Relaxed structures: C2/m CuAl(10-1) on Fm-3m CaS(100)

2 cells of CuAl(10-1) on 5 of CaS(100), with [010] along [011]; the film is strained by +2.6% and −1.1% in the plane and −0.6% along its normal. The learned potential PET-MAD placed the film on the substrate, for up to three pairs of terminations. DFT then relaxed up to 6 Å on each side of the interface, with the rest of the substrate held and the rest of the film rigid, and the same atoms of each slab alone.

The interface (40 Al, 35 Ca, 40 Cu and 35 S atoms), relaxed in r2SCAN+rVV10:
150
Lattice="4.0193 0 0 0 20.0965 0 0 0 44.8" pbc="T T F"
S 2.013 2.008 6.535
S 2.013 6.027 6.535
S 2.013 10.046 6.535
S 2.013 14.066 6.535
S 2.013 18.085 6.535
Ca 0.003 4.017 6.616
Ca 0.003 8.036 6.616
Ca 0.003 12.055 6.616
Ca 0.003 16.074 6.616
Ca 0.003 20.094 6.616
S 0.001 -0.001 9.41
Ca 2.012 2.009 9.375
S 0.001 4.019 9.41
Ca 2.012 6.028 9.375
S 0.001 8.038 9.41
Ca 2.012 10.048 9.375
S 0.001 12.057 9.41
Ca 2.012 14.067 9.375
S 0.001 16.076 9.41
Ca 2.012 18.086 9.375
Ca 0 0 12.232
S 2.01 2.01 12.232
Ca 0 4.019 12.232
S 2.01 6.029 12.232
Ca 0 8.039 12.232
S 2.01 10.048 12.232
Ca 0 12.058 12.232
S 2.01 14.068 12.232
Ca 0 16.077 12.232
S 2.01 18.087 12.232
S 0 0 15.075
Ca 2.01 2.01 15.075
S 0 4.019 15.075
Ca 2.01 6.029 15.075
S 0 8.039 15.075
Ca 2.01 10.048 15.075
S 0 12.058 15.075
Ca 2.01 14.068 15.075
S 0 16.077 15.075
Ca 2.01 18.087 15.075
Ca 0 0 17.917
S 2.01 2.01 17.917
Ca 0 4.019 17.917
S 2.01 6.029 17.917
Ca 0 8.039 17.917
S 2.01 10.048 17.917
Ca 0 12.058 17.917
S 2.01 14.068 17.917
Ca 0 16.077 17.917
S 2.01 18.087 17.917
S 4.018 0.008 20.735
Ca 2.008 10.031 20.709
S 4.018 12.033 20.709
Ca 2.008 14.068 20.699
S 4.018 16.051 20.73
Ca 2.008 18.024 20.725
Ca 2.008 1.996 20.755
S 4.018 4.007 20.841
Ca 2.008 6.059 20.774
S 4.018 8.037 20.816
S 2.007 14.066 23.446
S 2.007 10.067 23.509
Ca 4.017 12.16 23.502
S 2.007 17.989 23.486
Ca 4.017 19.845 23.499
S 2.007 6.102 23.596
S 2.007 1.931 23.716
Ca 4.016 4.063 23.723
Ca 4.017 16.037 23.68
Ca 4.017 8.096 23.92
Al 2.006 10.716 25.721
Cu 2.006 13.462 25.722
Al 2.006 0.703 25.783
Cu 2.006 3.309 26.02
Al 2.006 5.925 26.021
Al 2.006 15.993 26.643
Al 4.016 12.244 26.739
Cu 4.016 4.659 26.805
Cu 4.016 14.678 26.834
Cu 4.016 7.17 26.931
Cu 4.016 19.889 26.857
Al 4.016 2.249 26.992
Cu 4.016 9.811 26.993
Cu 4.016 17.289 27.013
Al 2.006 8.463 27.523
Al 2.006 18.628 27.62
Cu 2.006 1.263 28.108
Cu 2.006 11.14 28.101
Al 2.006 13.723 28.246
Al 2.006 3.855 28.352
Al 4.015 5.713 29.001
Al 4.016 15.714 29.011
Cu 4.015 8.373 29.171
Cu 4.015 18.475 29.198
Al 4.015 11.058 29.512
Al 4.016 1.02 29.571
Al 2.006 7.284 30.232
Cu 2.005 9.693 30.199
Al 2.006 17.333 30.235
Cu 2.005 19.757 30.183
Cu 2.006 12.302 30.335
Cu 2.006 2.268 30.368
Cu 2.006 4.897 30.516
Cu 2.006 14.908 30.463
Al 4.016 3.524 31.095
Al 4.016 13.572 31.095
Cu 4.016 6.213 31.433
Cu 4.016 16.261 31.433
Al 4.014 8.833 31.658
Al 4.014 18.881 31.658
Al 2.006 0.748 32.375
Al 2.006 10.796 32.375
Cu 2.006 3.369 32.599
Cu 2.006 13.418 32.599
Al 2.005 6.059 32.939
Al 2.005 16.107 32.939
Cu 4.014 4.687 33.508
Cu 4.014 14.735 33.508
Cu 4.014 7.32 33.651
Cu 4.014 17.368 33.651
Al 4.016 2.291 33.773
Cu 4.017 9.936 33.829
Al 4.016 12.34 33.773
Cu 4.017 19.984 33.829
Al 2.007 8.546 34.461
Al 2.007 18.594 34.461
Cu 2.006 1.168 34.799
Cu 2.006 11.217 34.799
Al 2.004 3.892 35.002
Al 2.004 13.94 35.002
Al 4.015 5.866 35.665
Al 4.015 15.914 35.665
Cu 4.016 8.399 35.905
Cu 4.016 18.447 35.905
Al 4.016 1.01 36.424
Al 4.016 11.058 36.424
Cu 2.007 2.356 36.977
Cu 2.006 9.766 36.999
Cu 2.007 12.404 36.977
Cu 2.006 19.814 36.999
Cu 2.007 4.949 37.178
Cu 2.007 14.997 37.178
Al 2.007 7.371 37.27
Al 2.007 17.419 37.27
Al 4.018 3.647 37.499
Al 4.018 13.695 37.499
Cu 4.017 6.257 38.052
Cu 4.017 16.305 38.052
Al 4.014 8.849 38.322
Al 4.014 18.897 38.322

The strained slab of C2/m CuAl(10-1) alone (40 Al and 40 Cu atoms), relaxed in r2SCAN+rVV10:
80
Lattice="4.0193 0 0 0 20.0965 0 0 0 25.92" pbc="T T F"
Al 2.004 0.681 6.598
Al 2.004 10.729 6.598
Cu 2.004 3.294 6.859
Cu 2.004 13.342 6.859
Al 2.004 5.872 7.38
Al 2.004 15.921 7.38
Al 4.014 2.16 7.615
Al 4.014 12.208 7.615
Cu 4.014 4.589 7.771
Cu 4.014 14.637 7.771
Cu 4.014 7.172 7.962
Cu 4.014 9.821 7.96
Cu 4.014 17.22 7.962
Cu 4.014 19.869 7.96
Al 2.004 8.528 8.515
Al 2.004 18.577 8.515
Cu 2.004 1.134 9.034
Cu 2.004 11.183 9.034
Al 2.004 3.689 9.258
Al 2.004 13.737 9.258
Al 4.014 5.623 9.952
Al 4.014 15.671 9.952
Cu 4.013 8.374 10.152
Cu 4.014 18.423 10.151
Al 4.014 0.979 10.448
Al 4.014 11.027 10.448
Cu 2.004 9.668 11.144
Cu 2.004 19.716 11.144
Al 2.004 7.247 11.179
Al 2.004 17.296 11.179
Cu 2.004 2.216 11.298
Cu 2.004 12.264 11.298
Cu 2.005 4.838 11.441
Cu 2.005 14.887 11.442
Al 4.014 3.491 12.039
Al 4.014 13.539 12.039
Cu 4.014 6.18 12.376
Cu 4.014 16.229 12.376
Al 4.012 8.8 12.601
Al 4.012 18.848 12.601
Al 2.005 0.715 13.318
Al 2.005 10.764 13.318
Cu 2.004 3.337 13.543
Cu 2.004 13.385 13.543
Al 2.004 6.026 13.882
Al 2.004 16.074 13.882
Cu 4.013 4.654 14.451
Cu 4.013 14.702 14.451
Cu 4.013 7.287 14.595
Cu 4.013 17.335 14.595
Al 4.015 2.259 14.716
Al 4.015 12.307 14.716
Cu 4.015 9.903 14.772
Cu 4.015 19.951 14.772
Al 2.005 8.513 15.404
Al 2.005 18.561 15.404
Cu 2.004 1.136 15.743
Cu 2.004 11.184 15.743
Al 2.002 3.859 15.945
Al 2.002 13.907 15.945
Al 4.013 5.833 16.608
Al 4.013 15.882 16.608
Cu 4.014 8.366 16.849
Cu 4.014 18.415 16.849
Al 4.014 0.977 17.367
Al 4.014 11.026 17.367
Cu 2.005 2.323 17.92
Cu 2.004 9.733 17.942
Cu 2.005 12.372 17.92
Cu 2.004 19.781 17.942
Cu 2.006 4.916 18.122
Cu 2.006 14.964 18.122
Al 2.005 7.338 18.213
Al 2.005 17.387 18.213
Al 4.016 3.614 18.442
Al 4.016 13.662 18.442
Cu 4.015 6.224 18.995
Cu 4.015 16.272 18.995
Al 4.012 8.816 19.265
Al 4.012 18.864 19.265

The interface (40 Al, 35 Ca, 40 Cu and 35 S atoms), relaxed in r2SCAN+rVV10:
150
Lattice="4.0193 0 0 0 20.0965 0 0 0 46.08" pbc="T T F"
S 2.013 2.008 6.981
S 2.013 6.027 6.981
S 2.013 10.046 6.981
S 2.013 14.066 6.981
S 2.013 18.085 6.981
Ca 0.003 4.017 7.062
Ca 0.003 8.036 7.062
Ca 0.003 12.055 7.062
Ca 0.003 16.074 7.062
Ca 0.003 20.094 7.062
Ca 2.012 2.009 9.82
Ca 2.012 6.028 9.82
Ca 2.012 10.048 9.82
Ca 2.012 14.067 9.82
Ca 2.012 18.086 9.82
S 0.001 -0.001 9.855
S 0.001 4.019 9.855
S 0.001 8.038 9.855
S 0.001 12.057 9.855
S 0.001 16.076 9.855
Ca 0 0 12.678
S 2.01 2.01 12.678
Ca 0 4.019 12.678
S 2.01 6.029 12.678
Ca 0 8.039 12.678
S 2.01 10.048 12.678
Ca 0 12.058 12.678
S 2.01 14.068 12.678
Ca 0 16.077 12.678
S 2.01 18.087 12.678
S 0 0 15.52
Ca 2.01 2.01 15.52
S 0 4.019 15.52
Ca 2.01 6.029 15.52
S 0 8.039 15.52
Ca 2.01 10.048 15.52
S 0 12.058 15.52
Ca 2.01 14.068 15.52
S 0 16.077 15.52
Ca 2.01 18.087 15.52
Ca 0 0 18.362
S 2.01 2.01 18.362
Ca 0 4.019 18.362
S 2.01 6.029 18.362
Ca 0 8.039 18.362
S 2.01 10.048 18.362
Ca 0 12.058 18.362
S 2.01 14.068 18.362
Ca 0 16.077 18.362
S 2.01 18.087 18.362
S 4.018 12.058 21.144
Ca 2.008 14.068 21.144
Ca 2.008 2.006 21.226
S 4.018 4.028 21.199
Ca 2.008 6.059 21.152
S 4.018 8.026 21.206
Ca 2.008 10.035 21.184
S 4.018 16.075 21.195
Ca 2.008 18.091 21.229
S 4.018 0.027 21.275
Ca 4.016 12.006 23.918
S 2.006 14.02 23.909
Ca 4.015 4.063 23.987
S 2.006 6.11 23.956
S 2.007 10.059 23.965
Ca 4.016 16.068 24.047
S 2.007 18.053 24.025
S 2.006 2.064 24.137
Ca 4.016 8.164 24.125
Ca 4.017 20.006 24.204
Cu 2.004 13.531 26.128
Cu 2.004 3.199 26.185
Al 2.004 5.884 26.299
Al 2.003 16.01 27.021
Cu 4.013 4.59 27.08
Al 4.013 2.183 27.218
Cu 4.013 7.11 27.244
Al 4.013 12.247 27.16
Cu 4.013 14.681 27.155
Cu 4.013 17.277 27.312
Cu 4.013 9.764 27.468
Cu 4.013 19.872 27.552
Al 2.003 8.422 27.812
Al 2.003 18.615 27.893
Cu 2.003 1.125 28.22
Cu 2.003 11.099 28.165
Al 2.003 3.714 28.544
Al 2.003 13.661 28.571
Al 4.013 5.608 29.273
Al 4.013 15.656 29.321
Cu 4.013 8.258 29.485
Cu 4.013 18.336 29.543
Al 4.013 11.008 29.735
Al 4.013 0.989 29.832
Cu 2.003 9.635 30.422
Cu 2.003 19.695 30.408
Al 2.003 7.199 30.485
Al 2.003 17.238 30.496
Cu 2.003 2.191 30.603
Cu 2.003 12.205 30.587
Cu 2.003 4.8 30.75
Cu 2.003 14.829 30.767
Al 4.013 3.45 31.345
Al 4.013 13.473 31.34
Cu 4.013 6.134 31.692
Cu 4.013 16.182 31.692
Al 4.011 8.754 31.917
Al 4.011 18.802 31.917
Al 2.004 0.669 32.634
Al 2.004 10.717 32.634
Cu 2.003 3.29 32.859
Cu 2.003 13.338 32.859
Al 2.003 5.979 33.198
Al 2.003 16.027 33.198
Cu 4.012 4.597 33.853
Cu 4.012 7.221 33.925
Cu 4.012 14.646 33.853
Cu 4.012 17.269 33.925
Al 4.014 2.214 33.979
Al 4.014 12.263 33.979
Cu 4.014 9.854 34.113
Cu 4.014 19.902 34.113
Al 2.004 8.432 34.693
Al 2.004 18.48 34.693
Cu 2.004 1.174 35.023
Cu 2.004 11.222 35.023
Al 2.002 3.8 35.302
Al 2.002 13.848 35.302
Al 4.014 5.767 35.975
Al 4.014 15.815 35.975
Cu 4.013 8.296 36.206
Cu 4.013 18.344 36.206
Al 4.014 0.992 36.63
Al 4.014 11.04 36.63
Cu 2.002 9.635 36.966
Cu 2.002 19.684 36.966
Cu 2.006 2.294 37.345
Cu 2.006 12.343 37.345
Cu 2.006 4.892 37.471
Cu 2.006 14.94 37.471
Al 2.004 7.318 37.586
Al 2.004 17.366 37.586
Al 4.016 3.575 37.908
Al 4.016 13.624 37.908
Cu 4.014 6.228 38.355
Cu 4.014 16.276 38.355
Al 4.016 8.871 38.69
Al 4.016 18.919 38.69
Al 2.015 0.65 39.163
Al 2.015 10.698 39.163

The strained slab of C2/m CuAl(10-1) alone (40 Al and 40 Cu atoms), relaxed in r2SCAN+rVV10:
80
Lattice="4.0193 0 0 0 20.0965 0 0 0 25.92" pbc="T T F"
Cu 2.001 3.353 6.524
Cu 2.001 13.401 6.523
Al 2.001 5.89 6.98
Al 2.001 15.938 6.979
Al 4.01 2.147 7.244
Al 4.01 12.195 7.244
Cu 4.01 4.582 7.329
Cu 4.01 14.63 7.329
Cu 4.01 7.148 7.534
Cu 4.01 17.196 7.533
Cu 4.01 9.778 7.772
Cu 4.01 19.826 7.773
Al 2.001 8.475 8.126
Al 2.001 18.523 8.126
Cu 2.001 1.098 8.36
Cu 2.001 11.146 8.36
Al 2.001 3.629 8.863
Al 2.001 13.677 8.863
Al 4.011 5.587 9.518
Al 4.011 15.635 9.518
Cu 4.011 8.259 9.755
Cu 4.011 18.307 9.755
Al 4.011 1.011 9.959
Al 4.011 11.059 9.959
Cu 2.001 9.651 10.626
Cu 2.001 19.699 10.626
Al 2.001 7.196 10.731
Al 2.001 17.244 10.731
Cu 2.001 2.155 10.842
Cu 2.001 12.203 10.842
Cu 2.001 4.795 11.013
Cu 2.001 14.843 11.013
Al 4.011 3.431 11.555
Al 4.011 13.479 11.555
Cu 4.011 6.139 11.92
Cu 4.011 16.188 11.92
Al 4.009 8.759 12.145
Al 4.009 18.807 12.145
Al 2.002 0.674 12.862
Al 2.002 10.723 12.862
Cu 2.002 3.296 13.087
Cu 2.002 13.344 13.087
Al 2.001 5.985 13.426
Al 2.001 16.033 13.426
Cu 4.01 4.603 14.081
Cu 4.01 14.651 14.081
Al 4.012 2.22 14.207
Cu 4.01 7.227 14.154
Al 4.012 12.268 14.207
Cu 4.01 17.275 14.154
Cu 4.012 9.859 14.341
Cu 4.012 19.907 14.341
Al 2.002 8.437 14.921
Al 2.002 18.485 14.921
Cu 2.002 1.179 15.251
Cu 2.002 11.227 15.251
Al 2 3.805 15.531
Al 2 13.854 15.531
Al 4.012 5.772 16.203
Al 4.012 15.821 16.203
Cu 4.011 8.301 16.434
Cu 4.011 18.349 16.434
Al 4.012 0.997 16.858
Al 4.012 11.045 16.858
Cu 2 9.641 17.195
Cu 2 19.689 17.195
Cu 2.004 2.3 17.573
Cu 2.004 12.348 17.573
Cu 2.004 4.897 17.699
Cu 2.004 14.945 17.699
Al 2.002 7.323 17.814
Al 2.002 17.372 17.814
Al 4.013 3.581 18.136
Al 4.013 13.629 18.136
Cu 4.012 6.233 18.583
Cu 4.012 16.282 18.583
Al 4.014 8.876 18.918
Al 4.014 18.924 18.918
Al 2.013 0.655 19.391
Al 2.013 10.704 19.391

The interface (40 Al, 35 Ca, 40 Cu and 35 S atoms), relaxed in r2SCAN+rVV10:
150
Lattice="4.0193 0 0 0 20.0965 0 0 0 46.08" pbc="T T F"
S 2.013 2.008 7.137
S 2.013 6.027 7.137
S 2.013 10.046 7.137
S 2.013 14.066 7.137
S 2.013 18.085 7.137
Ca 0.003 4.017 7.218
Ca 0.003 8.036 7.218
Ca 0.003 12.055 7.218
Ca 0.003 16.074 7.218
Ca 0.003 20.094 7.218
S 0.001 -0.001 10.012
Ca 2.012 2.009 9.977
S 0.001 4.019 10.012
Ca 2.012 6.028 9.977
S 0.001 8.038 10.012
Ca 2.012 10.048 9.977
S 0.001 12.057 10.012
Ca 2.012 14.067 9.977
S 0.001 16.076 10.012
Ca 2.012 18.086 9.977
Ca 0 0 12.835
S 2.01 2.01 12.835
Ca 0 4.019 12.835
S 2.01 6.029 12.835
Ca 0 8.039 12.835
S 2.01 10.048 12.835
Ca 0 12.058 12.835
S 2.01 14.068 12.835
Ca 0 16.077 12.835
S 2.01 18.087 12.835
S 0 0 15.677
Ca 2.01 2.01 15.677
S 0 4.019 15.677
Ca 2.01 6.029 15.677
S 0 8.039 15.677
Ca 2.01 10.048 15.677
S 0 12.058 15.677
Ca 2.01 14.068 15.677
S 0 16.077 15.677
Ca 2.01 18.087 15.677
Ca 0 0 18.519
S 2.01 2.01 18.519
Ca 0 4.019 18.519
S 2.01 6.029 18.519
Ca 0 8.039 18.519
S 2.01 10.048 18.519
Ca 0 12.058 18.519
S 2.01 14.068 18.519
Ca 0 16.077 18.519
S 2.01 18.087 18.519
Ca 2.009 2 21.312
Ca 2.009 10.019 21.33
S 0 12.04 21.314
Ca 2.009 14.089 21.278
Ca 2.009 18.038 21.332
S 4.019 20.06 21.314
S 4.019 4.001 21.429
Ca 2.009 6.038 21.406
S 4.019 8.051 21.427
S 0 16.075 21.388
S 2.009 14.066 23.997
S 2.009 1.83 24.078
Ca 4.018 12.117 24.083
Ca 4.018 19.964 24.084
S 2.008 6.085 24.202
S 2.009 10.068 24.203
S 2.009 18.044 24.199
Ca 4.018 4.046 24.399
Ca 4.018 7.995 24.501
Ca 4.018 16.047 24.494
Al 2.009 1.095 26.323
Al 2.009 10.965 26.368
Al 2.009 13.647 26.365
Cu 2.008 6.149 26.626
Al 2.009 18.495 26.676
Al 2.007 3.628 26.882
Cu 2.008 16.03 27.006
Cu 4.018 12.381 27.211
Cu 4.017 2.325 27.523
Cu 4.019 19.976 27.491
Al 2.008 8.596 27.606
Al 4.018 14.901 27.748
Cu 4.018 17.422 27.744
Cu 4.017 7.329 27.788
Al 4.017 4.915 27.904
Cu 4.017 10.034 27.851
Al 2.007 1.487 28.867
Al 2.007 11.55 28.871
Cu 2.008 14.056 29.008
Cu 2.007 3.979 29.244
Al 2.007 6.45 29.248
Al 2.008 16.644 29.29
Al 4.017 8.467 29.94
Al 4.017 18.545 29.899
Cu 4.016 1.008 30.154
Cu 4.017 11.069 30.237
Al 4.017 13.839 30.467
Al 4.017 3.789 30.642
Cu 2.007 2.407 31.235
Cu 2.007 12.494 31.195
Al 2.007 10.057 31.295
Cu 2.008 15.082 31.326
Al 2.007 20.089 31.276
Cu 2.008 5.064 31.379
Cu 2.008 7.645 31.45
Cu 2.008 17.697 31.46
Al 4.018 6.3 32.077
Al 4.018 16.348 32.077
Cu 4.017 8.989 32.415
Cu 4.017 19.037 32.415
Al 4.015 1.56 32.64
Al 4.015 11.609 32.64
Al 2.008 3.524 33.357
Al 2.008 13.572 33.357
Cu 2.007 6.145 33.582
Cu 2.007 16.194 33.582
Al 2.007 8.834 33.921
Al 2.007 18.883 33.921
Cu 4.017 7.466 34.473
Cu 4.017 17.514 34.473
Cu 4.016 0.064 34.649
Cu 4.016 10.112 34.649
Al 4.018 5.069 34.737
Al 4.018 15.117 34.737
Cu 4.018 2.636 34.851
Cu 4.018 12.685 34.851
Al 2.009 1.228 35.5
Al 2.009 11.276 35.5
Cu 2.007 4.003 35.702
Cu 2.007 14.051 35.702
Al 2.005 6.678 35.98
Al 2.005 16.726 35.98
Al 4.015 8.651 36.618
Al 4.015 18.699 36.618
Cu 4.017 1.105 37.103
Cu 4.017 11.153 37.103
Al 4.017 3.767 37.348
Al 4.017 13.815 37.348
Cu 2.007 2.48 37.689
Cu 2.007 12.529 37.689
Cu 2.007 5.092 37.923
Cu 2.007 15.14 37.923
Cu 2.008 7.7 38.158
Cu 2.008 17.748 38.158
Al 2.007 0.113 38.279
Al 2.007 10.161 38.279
Al 4.017 6.376 38.413
Al 4.017 16.425 38.413
Cu 4.017 8.905 38.974
Cu 4.017 18.953 38.974

The strained slab of C2/m CuAl(10-1) alone (40 Al and 40 Cu atoms), relaxed in r2SCAN+rVV10:
80
Lattice="4.0193 0 0 0 20.0965 0 0 0 25.92" pbc="T T F"
Al 2.012 1.079 6.595
Al 1.999 11.126 6.594
Al 2.006 3.622 6.827
Al 2.006 13.669 6.829
Cu 2.006 6.117 7.197
Cu 2.006 16.165 7.197
Al 2.005 8.662 7.529
Al 2.006 18.71 7.528
Al 4.015 4.981 8.006
Al 4.016 15.029 8.005
Cu 4.015 7.409 8.147
Cu 4.014 10.053 8.149
Cu 4.016 17.457 8.147
Cu 4.016 0.005 8.15
Cu 4.015 2.528 8.236
Cu 4.016 12.577 8.241
Al 2.006 1.297 9.183
Al 2.006 11.345 9.183
Cu 2.006 3.931 9.359
Cu 2.007 13.98 9.359
Al 2.005 6.529 9.599
Al 2.006 16.577 9.599
Al 4.016 8.513 10.268
Al 4.016 18.561 10.268
Cu 4.016 1.071 10.572
Cu 4.016 11.119 10.572
Al 4.016 3.768 10.808
Al 4.016 13.816 10.809
Cu 2.006 2.424 11.539
Cu 2.006 12.472 11.54
Cu 2.007 5.016 11.648
Cu 2.007 15.064 11.648
Al 2.006 10.04 11.652
Al 2.006 20.089 11.652
Cu 2.007 7.627 11.788
Cu 2.007 17.676 11.788
Al 4.017 6.28 12.412
Al 4.017 16.328 12.412
Cu 4.017 8.97 12.75
Cu 4.017 19.018 12.75
Al 4.015 1.541 12.975
Al 4.015 11.589 12.975
Al 2.008 3.505 13.692
Al 2.008 13.553 13.692
Cu 2.007 6.126 13.917
Cu 2.007 16.174 13.917
Al 2.006 8.815 14.256
Al 2.006 18.863 14.256
Cu 4.016 7.447 14.808
Cu 4.016 17.495 14.808
Cu 4.016 0.045 14.984
Cu 4.016 10.093 14.984
Al 4.017 5.05 15.072
Al 4.017 15.098 15.072
Cu 4.018 2.617 15.186
Cu 4.018 12.665 15.186
Al 2.008 1.209 15.835
Al 2.008 11.257 15.835
Cu 2.007 3.983 16.037
Cu 2.007 14.032 16.037
Al 2.005 6.659 16.315
Al 2.005 16.707 16.315
Al 4.014 8.632 16.953
Al 4.014 18.68 16.953
Cu 4.016 1.086 17.438
Cu 4.016 11.134 17.438
Al 4.016 3.748 17.683
Al 4.016 13.796 17.683
Cu 2.006 2.461 18.024
Cu 2.006 12.509 18.024
Cu 2.007 5.073 18.258
Cu 2.007 15.121 18.258
Cu 2.008 7.681 18.493
Cu 2.008 17.729 18.493
Al 2.007 0.094 18.614
Al 2.007 10.142 18.614
Al 4.017 6.357 18.748
Al 4.017 16.405 18.748
Cu 4.016 8.886 19.309
Cu 4.016 18.934 19.309
